Relaxed point defects in TaSnCo (F-43m)

Each is one defect in a periodic cell, named by the atoms that it adds and removes. Nearby atoms may have rearranged, and its site needn't be the most stable one. Unless it was free, the lattice is the bulk crystal's, which may come from another functional.

One interstitial H atom (Co4HSn4Ta4), relaxed in r2SCAN with the lattice free:
13
Lattice="0 -0.0344 -5.9688 5.9031 0 0 5.9031 -6.0032 -6.0032" pbc="T T T"
Sn 8.791 -6.032 -11.877
Co 7.299 -4.594 -10.438
Sn 8.791 -3.155 -8.999
Ta 5.832 -3.092 -8.936
Co 10.276 -4.576 -7.453
H 3.03 -1.592 -7.436
Co 7.373 -1.592 -7.436
Sn 5.852 -3.065 -5.963
Ta 8.825 -3.066 -5.962
Ta 5.832 -0.092 -5.936
Co 4.373 -1.575 -4.452
Ta 2.922 -0.083 -2.941
Sn 5.852 -0.085 -2.94
